Relaxed crystal structures

Y3CoRuAu4Si6 (I-4m2), relaxed in r2SCAN:
{"group": "I-4m2", "cell": {"a": 4.137, "c": 30.344}, "sites": [["Ru", "2a", 0, 0, 0], ["Co", "2b", 0, 0, 0.5], ["Au", "4e", 0, 0, 0.1633], ["Au", "4e", 0, 0, 0.6643], ["Y", "2c", 0, 0.5, 0.25], ["Y", "4f", 0, 0.5, 0.5773], ["Si", "4f", 0, 0.5, 0.0369], ["Si", "4f", 0, 0.5, 0.1149], ["Si", "4f", 0, 0.5, 0.7125]]}
